Relaxed structures: Fm-3m Pd(111) on Fm-3m Rh(111)

1 cell of Pd(111) on 1 of Rh(111), with [01-1] along [10-1]; the film is strained by −2.6% and −2.6% in the plane and +2.8% along its normal. The learned potential PET-MAD placed the film on the substrate, for up to three pairs of terminations. DFT then relaxed up to 6 Å on each side of the interface, with the rest of the substrate held and the rest of the film rigid, and the same atoms of each slab alone.

The strained slab of Fm-3m Pd(111) alone (Pd6), relaxed in r2SCAN+rVV10:
6
Lattice="2.6831 0 0 -1.3416 2.3237 0 0 0 25.6" pbc="T T F"
Pd 1.367 0.753 7.028
Pd 0.016 1.532 9.341
Pd -1.331 2.31 11.644
Pd 1.343 0.767 13.945
Pd 0.006 1.541 16.235
Pd -1.337 2.318 18.552
